TlIrS2 (P63/mmc)

This crystal was modelled from CsIrS2 (P63/mmc; itself a constructed crystal) by replacing Cs by Tl.

We optimised the atoms and lattice with plane-wave r2SCAN in our DFT code, keeping the symmetry. For comparison we relaxed it with the hybrid HSE06 (our DFT code), PBEsol (our DFT code) and the machine-learned potential PET-OMat-S.

Computing times, on virtual CPUs of a shared AMD EPYC server
Method | k-points | One run
r2SCAN (our DFT code) | 11×11×3 | 31 s on 1 CPU
r2SCAN (VASP) | 11×11×3 | not given
PBEsol (our DFT code) | 11×11×3 | 16 s on 1 CPU
SCAN (VASP) | 11×11×3 | not given
HISS (our DFT code) | 10×10×3 | 48 s on 6 CPUs
HSE06 (our DFT code) | 10×10×3 | 47 s on 6 CPUs
PET-OMat-S | n/a | under 1 s on 1 CPU
One run is the wall time to compute the 8-atom cell from scratch, at fixed geometry with those k-points, plus any analysis of its bands, orbitals and charges, which differs between methods.

Spin-orbit coupling is left out of the properties listed below, though the crystal holds Ir and Tl. The formation energy's elemental references include the S8 molecule. The density of states is a broadened average over interpolated bands, and can be 20% or more from the value at the Fermi level itself.

Property | r2SCAN | HSE06 | PBEsol | PET-OMat-S
Band gap (eV) | 0.10 | 0.54 | 0.00 | n/a
Formation energy (eV/atom) | −0.471 | −0.474 | −0.385 | −0.342
Volume per atom (Å³) | 20.46 | 20.39 | 19.82 | 21.09
Bulk modulus (GPa) | 77 | 78 | 75 | 56
Density of states at E_F (states/eV per atom) | n/a | n/a | 0.23 | n/a
Shear modulus (GPa) | 30 | 32 | 25 | 22
Debye temperature from elasticity (K) | 219 | 225 | 199 | 187
Highest phonon at Γ (cm⁻¹) | n/a | 339 | 331 | 306

At 0 K, PBEsol finds no imaginary vibration at the zone centre.

data_TlIrS2
_symmetry_space_group_name_H-M 'P63/mmc'
_symmetry_Int_Tables_number 194
_cell_length_a 3.661
_cell_length_b 3.661
_cell_length_c 14.105
_cell_angle_alpha 90
_cell_angle_beta 90
_cell_angle_gamma 120
loop_
_atom_site_label
_atom_site_fract_x
_atom_site_fract_y
_atom_site_fract_z
S1 0.6667 0.3333 0.0809
Tl1 0.3333 0.6667 0.25
Ir1 0 0 0